Relaxed surfaces of DyScSe3 (Pnma)

Miller indices refer to the conventional cell with roughly a = 7.3 Å, b = 9.9 Å, c = 6.6 Å. A slab's termination, or an adsorbate's site, needn't be the most stable one. Unless it was free, the lattice is the bulk crystal's, which may come from another functional.

A (101) slab (12 Dy, 12 Sc and 36 Se atoms), relaxed in r2SCAN:
60
Lattice="9.8774 0 0 0 9.9544 0 0 0 30.1822" pbc="T T F"
Se 0.802 0.74 7.678
Se 0.802 4.237 7.678
Dy 8.573 2.489 8.436
Se 5.545 2.489 8.797
Dy 2.6 2.489 8.891
Se 7.821 5.566 9.412
Se 7.821 9.365 9.412
Se 1.405 7.466 9.662
Sc 0.457 5.112 10.094
Sc 0.457 9.819 10.094
Sc 5.52 0.083 10.267
Sc 5.52 4.894 10.267
Se 9.711 2.489 10.846
Se 5.008 7.466 10.925
Se 3.009 0.591 10.965
Se 3.009 4.386 10.965
Dy 7.789 7.466 11.765
Dy 2.374 7.466 12.271
Se 6.363 0.766 12.599
Se 6.363 4.212 12.599
Se 9.847 5.674 12.691
Se 9.847 9.258 12.691
Dy 3.923 2.489 13.009
Dy 8.547 2.489 13.443
Se 1.373 2.489 14.187
Se 3.4 5.688 14.361
Se 3.4 9.244 14.361
Se 6.787 7.466 14.519
Sc 0.941 0 15.091
Sc 5.88 0 15.091
Sc 0.941 4.977 15.091
Sc 5.88 4.977 15.091
Se 4.973 2.489 15.663
Se 8.36 0.711 15.821
Se 8.36 4.266 15.821
Se 0.509 7.466 15.995
Dy 3.213 7.466 16.739
Dy 7.837 7.466 17.173
Se 1.913 0.697 17.492
Se 1.913 4.28 17.492
Se 5.396 5.743 17.583
Se 5.396 9.189 17.583
Dy 9.385 2.489 17.911
Dy 3.971 2.489 18.417
Se 8.751 5.569 19.217
Se 8.751 9.363 19.217
Se 6.752 2.489 19.257
Se 2.048 7.466 19.336
Sc 6.24 5.061 19.915
Sc 6.24 9.871 19.915
Sc 1.425 0.135 20.088
Sc 1.425 4.842 20.088
Se 0.477 2.489 20.521
Se 3.939 0.589 20.77
Se 3.939 4.388 20.77
Dy 9.159 7.466 21.291
Se 6.215 7.466 21.385
Dy 3.187 7.466 21.746
Se 1.08 5.717 22.504
Se 1.08 9.214 22.504

A (121) slab (12 Dy, 12 Sc and 36 Se atoms), relaxed in r2SCAN:
60
Lattice="9.8774 0 0 -0.9411 13.9917 0 0 0 25.115" pbc="T T F"
Se 8.376 11.954 7.62
Se 4.726 2.764 7.738
Se -0.278 4.574 7.922
Se 2.605 6.754 7.86
Se 5.074 9.611 7.948
Se 2.074 13.156 8.598
Dy 2.46 4.118 8.869
Sc 5.205 0.543 9.008
Se 7.806 1.161 9.029
Dy 7.079 3.953 8.99
Sc 0.248 6.909 9.006
Sc -0.554 13.769 9.002
Sc 4.785 7.402 9.182
Dy 7.426 10.298 9.485
Dy 3.009 10.725 9.581
Se 7.487 7.094 9.652
Se 0.378 9.483 10.027
Se 5.415 12.14 10.38
Se 1.317 2.072 10.48
Se 4.594 5.021 10.462
Se 1.08 5.856 11.248
Se 3.862 8.578 11.256
Se 8.97 12.832 11.388
Se 4.879 1.223 11.489
Se 7.878 3.668 11.623
Dy 7.647 0.616 11.908
Se 2.449 11.703 12.546
Dy 2.338 0.394 12.56
Sc 0.471 3.627 12.557
Sc 5.409 3.627 12.557
Dy 8.481 6.86 12.555
Se 7.429 9.544 12.569
Sc 0 10.623 12.557
Sc 4.939 10.623 12.557
Dy 3.172 6.638 13.206
Se 2.941 3.587 13.492
Se 5.939 6.031 13.626
Se 0.907 8.414 13.727
Se 9.739 1.398 13.867
Se 6.015 12.668 13.859
Se 9.502 5.183 14.635
Se 6.224 2.233 14.653
Se 4.463 9.106 14.735
Se -0.378 11.763 15.088
Se 3.332 0.161 15.463
Dy 6.869 10.521 15.534
Dy 2.451 10.948 15.63
Sc 5.092 13.844 15.933
Sc 0.693 0.345 16.109
Dy 3.739 3.301 16.125
Se 3.013 6.093 16.086
Sc 5.614 6.711 16.107
Sc 0.554 7.477 16.113
Dy 8.359 3.137 16.246
Se 7.803 8.09 16.517
Se 1.219 2.68 17.193
Se 4.803 11.635 17.167
Se 8.214 0.5 17.255
Se 6.092 4.49 17.377
Se 1.502 9.292 17.495

A (111) slab (12 Dy, 12 Sc and 36 Se atoms), relaxed in r2SCAN with the first 22 atoms held:
60
Lattice="9.8774 0 0 4.4682 11.1022 0 0 0 28.6163" pbc="T T F"
Se 3.389 1.065 12.078
Se 9.869 5 12.13
Sc 0.941 0.109 12.404
Sc 5.88 0.109 12.404
Se 6.359 6.32 12.678
Se 12.839 10.255 12.73
Se 6.796 2.563 13.054
Se 3.389 4.249 13.651
Dy 3.957 7.755 13.781
Dy 8.493 7.559 14.178
Se 6.359 9.504 14.251
Se 10.404 1.915 14.367
Sc 5.88 4.571 14.608
Sc 10.819 4.571 14.608
Se 11.234 7.228 14.849
Dy 3.266 1.583 15.039
Se 9.869 10.741 14.966
Dy 7.803 1.387 15.436
Se 8.371 4.893 15.566
Se 4.963 6.579 16.163
Se 5.4 2.823 16.538
Se 13.266 9.99 16.486
Se 7.977 2.831 7.574
Se 3.13 1.191 7.845
Sc 10.522 2.415 8.085
Sc 5.517 2.284 8.162
Se 10.622 8.636 8.267
Se 11.331 4.707 8.567
Se 7.828 6.263 9.135
Dy 8.459 10.052 9.506
Se 4.995 4.13 9.82
Se 6.406 0.634 9.869
Sc 10.235 6.706 10.024
Se 5.625 9.406 9.993
Dy 12.649 9.476 10.054
Sc 5.601 6.73 10.295
Se 9.986 1.804 10.483
Dy 7.809 3.71 10.596
Se 3.005 6.896 11.046
Dy 2.382 3.66 11.09
Se 9.511 8.74 11.723
Se 1.936 3.985 16.932
Sc 5.964 8.963 16.954
Se 8.452 7.954 17.135
Sc 10.917 8.906 17.091
Se 2.183 0.438 17.346
Se 8.641 2.208 18.119
Dy 8.824 5.239 18.332
Dy 3.587 5.345 18.724
Sc 6.102 2.448 18.984
Se 12.118 7.781 19.044
Sc 1.244 2.555 19.189
Se 10.459 10.851 19.173
Dy 13.375 10.431 19.275
Se 5.75 8.686 19.476
Se 6.38 4.978 19.557
Dy 7.581 10.838 19.761
Se 3.751 2.597 20.072
Se 10.761 4.849 20.228
Se 0.762 0.73 20.988

A (100) slab (8 Dy, 8 Sc and 24 Se atoms), relaxed in r2SCAN:
40
Lattice="6.6434 0 0 0 9.9544 0 0 0 28.9641" pbc="T T F"
Se 2.396 5.228 7.821
Se 2.396 9.703 7.821
Se 5.722 7.466 8.336
Dy 3.057 2.489 8.734
Se 0.387 2.489 9.009
Sc 0.145 5.192 9.061
Sc 0.145 9.74 9.061
Dy 3.187 7.466 9.574
Se 4.537 0.66 10.388
Se 4.537 4.317 10.388
Se 1.168 5.731 11.347
Se 1.168 9.2 11.347
Dy 6.301 2.489 11.867
Se 4.346 7.466 12.244
Sc 3.356 5.015 12.642
Sc 3.356 9.917 12.642
Se 2.329 2.489 12.889
Dy 0.257 7.466 13.49
Se 5.498 0.717 14
Se 5.498 4.26 14
Se 2.176 5.694 14.964
Se 2.176 9.237 14.964
Dy 3.579 2.489 15.474
Se 5.651 7.466 16.075
Sc 0.034 0.038 16.322
Sc 0.034 4.939 16.322
Se 1.024 2.489 16.72
Dy 2.979 7.466 17.097
Se 4.49 0.754 17.617
Se 4.49 4.223 17.617
Se 1.216 5.637 18.576
Se 1.216 9.294 18.576
Dy 6.508 2.489 19.39
Sc 3.467 0.215 19.903
Sc 3.467 4.762 19.903
Se 3.708 7.466 19.955
Dy 6.378 7.466 20.231
Se 2.401 2.489 20.628
Se 5.718 0.251 21.143
Se 5.718 4.726 21.143
